Relaxed crystal structures

Lu3BiO6 (Ibca), relaxed in r2SCAN:
{"group": "Ibca", "cell": {"a": 10.573, "b": 10.55, "c": 10.54}, "sites": [["Bi", "8c", 0.9687, 0, 0.25], ["Lu", "8d", 0.25, 0.9642, 0], ["Lu", "8e", 0, 0.25, 0.9668], ["Lu", "8b", 0.25, 0.25, 0.25], ["O", "16f", 0.387, 0.1608, 0.3836], ["O", "16f", 0.3747, 0.3855, 0.1477], ["O", "16f", 0.1548, 0.379, 0.3957]]}

BiHfTaO6 (Pna21), relaxed in r2SCAN:
{"group": "Pna2_1", "cell": {"a": 11.397, "b": 5.405, "c": 7.714}, "sites": [["Bi", "4a", 0.0403, 0.438, 0.25], ["Hf", "4a", 0.1436, 0.9567, 0.9884], ["Ta", "4a", 0.3585, 0.4504, -0.0034], ["O", "4a", 0.9747, 0.7698, 0.0239], ["O", "4a", 0.5218, 0.2622, 0.9571], ["O", "4a", 0.2178, 0.6184, 0.0535], ["O", "4a", 0.2931, 0.1335, 0.9252], ["O", "4a", 0.142, 0.0635, 0.2483], ["O", "4a", 0.1175, 0.8325, 0.7367]]}

BiHfTaO6 (Pna21), relaxed in PBEsol:
{"group": "Pna2_1", "cell": {"a": 11.35, "b": 5.383, "c": 7.682}, "sites": [["Bi", "4a", 0.0421, 0.4437, 0.25], ["Hf", "4a", 0.1436, 0.9556, 0.9908], ["Ta", "4a", 0.3589, 0.4506, 0.9998], ["O", "4a", 0.9745, 0.7688, 0.0295], ["O", "4a", 0.5218, 0.2621, 0.9581], ["O", "4a", 0.2157, 0.6151, 0.058], ["O", "4a", 0.294, 0.1309, 0.9266], ["O", "4a", 0.1429, 0.0633, 0.251], ["O", "4a", 0.1177, 0.8304, 0.7396]]}
